Relaxed point defects in GaV8 (C2/m)

Each is one defect in a periodic cell, named by the atoms that it adds and removes. Nearby atoms may have rearranged, and its site needn't be the most stable one. Unless it was free, the lattice is the bulk crystal's, which may come from another functional.

One interstitial He atom (Ga6HeV48, net moment 0.8 μB), relaxed in r2SCAN with the lattice free:
55
Lattice="-8.9985 -0.0096 0.0803 2.9499 6.4595 6.3223 -5.8861 0.0198 -12.6717" pbc="T T T"
V -11.915 0.041 -12.435
V -7.418 0.024 -10.531
V -11.871 2.175 -10.49
V -8.854 2.165 -10.487
V -4.472 2.19 -8.554
V -8.98 0.011 -8.514
V -5.939 0.011 -8.515
V -10.424 2.157 -8.459
V -8.953 4.142 -8.531
V -11.935 0.015 -8.369
V -7.418 2.161 -8.423
V -11.925 4.306 -8.385
V -4.486 4.319 -6.353
Ga -11.949 2.139 -6.294
V -5.889 2.143 -6.347
V -9 2.158 -6.305
V -10.417 4.287 -6.257
Ga -7.421 4.292 -6.303
V -2.966 4.325 -4.265
V -8.959 0.008 -4.167
V -5.914 0.013 -4.215
V -7.448 2.148 -4.237
V -4.446 2.163 -4.188
V -7.443 6.459 -4.213
V -10.417 2.15 -4.118
V -8.946 4.298 -4.139
V -5.893 4.313 -4.136
V -10.404 6.463 -4.086
V -1.519 0.014 -2.2
V -7.63 0.066 -2.187
V -6.021 2.203 -2.182
V -2.965 2.161 -2.18
V -1.527 4.297 -2.217
V -4.359 0.074 -2.127
V -7.482 4.309 -2.13
V -4.478 4.31 -2.099
V -8.976 2.155 -2.044
V -7.433 2.142 0.012
Ga -4.482 2.154 -0.016
V -1.544 2.155 -0.001
Ga -8.992 4.297 0.048
V -6.043 4.298 0.038
V -2.946 4.319 -0.016
V -7.445 6.45 0.03
Ga -4.509 6.462 -0.023
V -1.55 6.465 -0.029
V -0.01 2.153 2.066
V -4.509 4.321 2.096
V -1.504 4.298 2.139
V -0.009 6.464 2.056
V -7.466 4.303 2.237
V -0.045 4.311 4.165
He -3.032 5.88 4.776
V 0 6.451 6.335
Ga -6.041 6.446 6.4
